Relaxed crystal structures

Pb3Te2Br2 (C2/m), relaxed in r2SCAN+rVV10:
{"group": "C2/m", "cell": {"a": 14.891, "b": 4.563, "c": 7.55, "beta": 100.01}, "sites": [["Pb", "2a", 0, 0, 0], ["Pb", "4i", 0.2567, 0, 0.7636], ["Te", "4i", 0.3765, 0, 0.1434], ["Br", "4i", 0.1218, 0, 0.3659]]}

PbTe (P63/mmc), relaxed in r2SCAN+rVV10:
{"group": "P6_3/mmc", "cell": {"a": 4.562, "c": 22.975}, "sites": [["Pb", "2a", 0, 0, 0], ["Pb", "4f", "2/3", "1/3", 0.165], ["Te", "4f", "1/3", "2/3", 0.0823], ["Te", "2b", 0, 0, 0.25]]}

PbTe (P63/mmc), relaxed in r2SCAN+rVV10:
{"group": "P6_3/mmc", "cell": {"a": 4.515, "c": 7.896}, "sites": [["Pb", "2a", 0, 0, 0], ["Te", "2c", "1/3", "2/3", 0.25]]}

PbTe (P63/mmc), relaxed in r2SCAN+rVV10:
{"group": "P6_3/mmc", "cell": {"a": 4.573, "c": 30.451}, "sites": [["Pb", "4f", "1/3", "2/3", 0.0621], ["Pb", "4e", 0, 0, 0.1861], ["Te", "2a", 0, 0, 0], ["Te", "4f", "2/3", "1/3", 0.1239], ["Te", "2c", "1/3", "2/3", 0.25]]}

PbTe (R-3m), relaxed in r2SCAN+rVV10:
{"group": "R-3m", "cell": {"a": 4.555, "c": 57.507}, "sites": [["Pb", "3a", 0, 0, 0], ["Pb", "6c", 0, 0, 0.2674], ["Pb", "6c", 0, 0, 0.1996], ["Te", "6c", 0, 0, 0.3662], ["Te", "6c", 0, 0, 0.0998], ["Te", "3b", 0, 0, 0.5]]}
